Relaxed structures from a DFT study of TiCl adsorbed on Si-terminated C54-TiSi2(111) precovered with 8.8 Si per nm²

They can include metastable forms and reference structures, such as a clean host or a free molecule. Learned potentials proposed many of the starting structures, and made any amorphous part.

A slab (ClSi60Ti25), relaxed in rev-vdW-DF2 with the first 30 atoms held:
86
Lattice="11.8869 0 0 -3.2621 11.4608 0 0 0 25" pbc="T T F"
Si 0.07 2.651 6
Si 6.014 2.651 6
Si 2.945 6.471 6
Si 8.889 6.471 6
Si -0.123 10.292 6
Si 5.82 10.292 6
Si 3.042 1.896 6.934
Si 8.986 1.896 6.934
Si -0.026 5.716 6.934
Si 5.917 5.716 6.934
Si 2.849 9.536 6.934
Si 8.792 9.536 6.934
Ti 5.072 0.384 7.256
Ti 11.016 0.384 7.256
Ti 2.004 4.204 7.256
Ti 7.947 4.204 7.256
Ti -1.065 8.024 7.256
Ti 4.879 8.024 7.256
Ti -0.968 3.448 8.19
Ti 4.975 3.448 8.19
Ti 1.907 7.269 8.19
Ti 7.85 7.269 8.19
Ti -1.162 11.089 8.19
Ti 4.782 11.089 8.19
Si 1.062 1.936 8.512
Si 7.005 1.936 8.512
Si 3.937 5.757 8.512
Si 9.88 5.757 8.512
Si 0.868 9.577 8.512
Si 6.812 9.577 8.512
Si 4.023 1.191 9.426
Si 9.957 1.182 9.427
Si 0.931 4.995 9.431
Si 6.897 4.999 9.437
Si -2.113 8.828 9.423
Si 3.816 8.816 9.423
Si 2.912 3.437 9.692
Si 8.863 3.435 9.721
Si -0.15 7.246 9.703
Si 5.788 7.258 9.691
Si 2.713 11.076 9.696
Si 8.668 11.082 9.703
Si -0.039 2.647 10.71
Si 5.918 2.66 10.687
Si 2.819 6.471 10.679
Si 8.791 6.479 10.691
Si -0.23 10.308 10.672
Si 5.705 10.282 10.669
Ti 7.956 1.137 10.976
Ti 2.032 1.163 10.984
Ti -1.049 4.961 11.028
Ti 4.882 4.975 10.967
Ti 1.814 8.792 10.978
Ti 7.775 8.797 10.981
Ti 4.946 0.392 11.933
Ti 10.867 0.366 11.942
Ti 1.88 4.21 11.913
Ti 4.725 8.01 11.911
Ti -1.183 8.075 11.895
Ti 7.84 4.217 11.966
Si 3.936 2.745 12.163
Si 9.826 2.703 12.215
Si 6.782 6.549 12.154
Si 0.832 6.568 12.225
Si -2.204 10.4 12.175
Si 3.723 10.357 12.151
Si 1.009 1.947 13.185
Si 7.004 1.966 13.23
Si 3.847 5.742 13.17
Si 9.923 6.025 13.227
Si 6.665 9.485 13.153
Si 0.772 9.558 13.192
Si 8.765 0.333 13.527
Si 5.708 4.257 13.539
Si 2.667 8.078 13.542
Si 2.87 0.443 13.554
Si 0.018 4.255 13.639
Si 8.644 8.144 13.569
Si 10.744 1.729 14.281
Si 4.855 1.976 14.319
Si 7.654 5.777 14.297
Si 4.61 9.58 14.35
Si 1.824 5.82 14.403
Si -1.314 9.648 14.362
Ti 9.611 4.028 14.642
Cl 9.659 4.159 16.86
